Relaxed point defects in CaHfO3 (Pnma)

Each is one defect in a periodic cell, named by the atoms that it adds and removes. Nearby atoms may have rearranged, and its site needn't be the most stable one. Unless it was free, the lattice is the bulk crystal's, which may come from another functional.

Hf in place of one O atom (Ca16Hf17O47, charge -3, atomic moments summing to 0.7 μB), loosely relaxed in r2SCAN:
80
Lattice="0 0 11.11 -5.7349 -7.9681 5.555 5.7349 -7.9681 5.555" pbc="T T T"
Hf -2.854 -3.988 2.801
Ca -0.28 -2.069 2.872
O 1.173 -3.636 3.899
O -1.694 -3.523 4.46
O -0.249 -5.992 5.007
Hf 0.008 -7.995 5.604
Ca 3.081 -6.027 5.592
Hf -0.017 -4.019 5.605
Hf 0.028 -0.108 5.672
Ca -2.588 -5.907 5.753
O 0.305 -2.074 6.213
O 1.73 -7.568 6.698
O -4.024 -7.546 6.692
O 1.565 -4.556 6.741
O 4.563 -7.554 7.224
O -1.226 -4.433 7.182
O -1.108 -7.591 7.256
O -2.656 -9.964 7.648
O 3.1 -9.955 7.82
Hf -2.802 -8.024 8.331
Ca 0.24 -5.925 8.259
Hf 2.882 -4.016 8.315
Ca -0.253 -9.992 8.378
Hf 2.875 -7.952 8.366
Ca -0.32 -2.026 8.451
O -2.892 -6.059 8.81
O 2.596 -6.004 8.949
O 1.197 -11.503 9.401
O 1.153 -8.358 9.415
O -4.503 -8.534 9.533
O 1.152 -3.523 9.482
O -1.656 -11.38 9.82
O -1.706 -8.395 10.016
O 4.076 -8.395 10.03
O -1.726 -3.532 10.049
O -0.22 -13.959 10.459
O -0.235 -5.931 10.534
Hf -0.046 -11.966 11.029
Hf 0.018 -15.894 11.128
Ca -3.065 -10.01 11.088
Ca 2.529 -10.021 11.094
Hf 0.01 -7.915 11.056
Ca -2.605 -5.949 11.127
Hf -0.012 -3.953 11.116
Ca 3.229 -5.907 11.183
O 0.162 -9.894 11.505
O 0.216 -1.97 11.694
O 1.668 -12.238 12.194
O -3.969 -7.558 12.24
O 1.707 -7.583 12.248
O 1.696 -4.42 12.198
O -1.569 -12.32 12.332
O -1.165 -7.451 12.764
O -1.108 -4.368 12.831
O 4.688 -7.674 12.927
O 3.157 -9.919 13.319
O -2.689 -9.922 13.396
Ca -0.197 -9.349 13.787
Hf -0.023 -11.948 13.862
Hf 2.933 -7.979 13.903
Hf -2.884 -7.933 13.921
Ca 0.353 -5.911 13.864
Hf 2.724 -11.927 13.989
Ca 0.426 -14.485 14.184
O 2.736 -5.954 14.387
O -3.078 -5.962 14.531
O -4.548 -8.411 15.038
O 1.248 -8.19 15.081
O -1.689 -11.647 15.571
O -1.667 -8.388 15.558
O 4.036 -8.384 15.604
O -0.184 -14.085 16.432
Ca -3.144 -10.001 16.492
Hf 0.111 -11.992 16.58
Ca 2.579 -9.899 16.639
O 0.272 -9.942 17.261
O 1.752 -12.409 17.825
O -1.179 -12.384 18.32
Ca 0.292 -13.886 19.277
Hf -2.826 -11.927 19.383

Hf in place of one Ca atom (Ca15Hf17O48, charge +2), loosely relaxed in r2SCAN:
80
Lattice="0 0 11.11 -5.7349 -7.9681 5.555 5.7349 -7.9681 5.555" pbc="T T T"
Ca -0.271 -2.021 2.853
O 1.176 -3.582 3.887
O -1.704 -3.57 4.443
O -0.183 -5.977 5.014
Hf 0.002 -3.987 5.545
Hf 0.002 -0.007 5.517
Ca -2.573 -5.978 5.617
Ca 3.095 -5.976 5.566
O 0.198 -1.974 6.082
O 1.734 -7.58 6.658
O 1.735 -4.372 6.657
O -4.17 -7.351 6.825
O -1.196 -7.531 7.207
O -1.198 -4.43 7.203
O 4.719 -7.379 7.38
O -2.651 -9.956 7.757
O 3.098 -9.938 7.777
Ca 0.284 -5.979 8.253
Ca -0.239 -9.968 8.383
Hf -2.849 -8.006 8.354
Hf 2.871 -7.948 8.354
Hf 2.867 -4.002 8.354
Hf -2.842 -3.947 8.352
Ca -0.239 -1.978 8.385
O -3.271 -5.976 8.911
O 2.598 -5.975 8.892
O -4.572 -8.411 9.423
O 1.175 -8.398 9.446
O 1.176 -3.548 9.447
O 1.186 -11.546 9.504
O -1.716 -11.561 10.022
O -1.711 -8.381 9.991
O 4.015 -8.376 10.009
O -1.714 -3.572 9.994
O -0.223 -5.975 10.547
O -0.244 -13.942 10.563
Ca -3.16 -9.977 11.049
Ca 2.596 -9.912 11.007
Hf -0.016 -11.95 11.093
Hf -0.002 -7.965 11.113
Hf -0.002 -3.987 11.113
Ca -2.597 -5.975 11.2
Ca 3.129 -5.978 11.169
O 0.203 -9.982 11.672
O 0.202 -1.968 11.671
O 1.697 -7.558 12.217
O -4.068 -7.529 12.235
O 1.697 -4.394 12.216
O 1.565 -12.566 12.377
O 4.565 -7.496 12.715
O -1.172 -7.55 12.765
O -1.171 -4.398 12.765
O -1.013 -12.533 12.933
O -2.638 -9.979 13.332
O 3.083 -9.965 13.315
Hf 0.403 -13.941 13.691
Ca 0.272 -5.974 13.819
Hf -2.856 -7.963 13.882
Hf 2.868 -7.958 13.865
Hf -2.857 -3.987 13.883
Hf 2.87 -3.994 13.863
Ca -0.272 -9.935 13.963
O -3.058 -5.974 14.432
O 2.659 -5.976 14.406
O 1.153 -11.531 14.965
O 1.175 -8.374 14.997
O -4.551 -8.367 15.06
O -1.718 -11.542 15.562
O -1.706 -8.38 15.554
O 4.019 -8.357 15.579
O -0.142 -13.945 15.723
Hf 0.001 -11.948 16.627
Ca -3.139 -10.007 16.561
Ca 2.577 -9.942 16.608
Hf 0.002 -7.967 16.654
Hf 5.718 -7.966 16.654
O 0.199 -9.981 17.187
O 1.67 -12.386 17.787
O -1.172 -12.432 18.265
Ca 0.285 -13.945 19.387
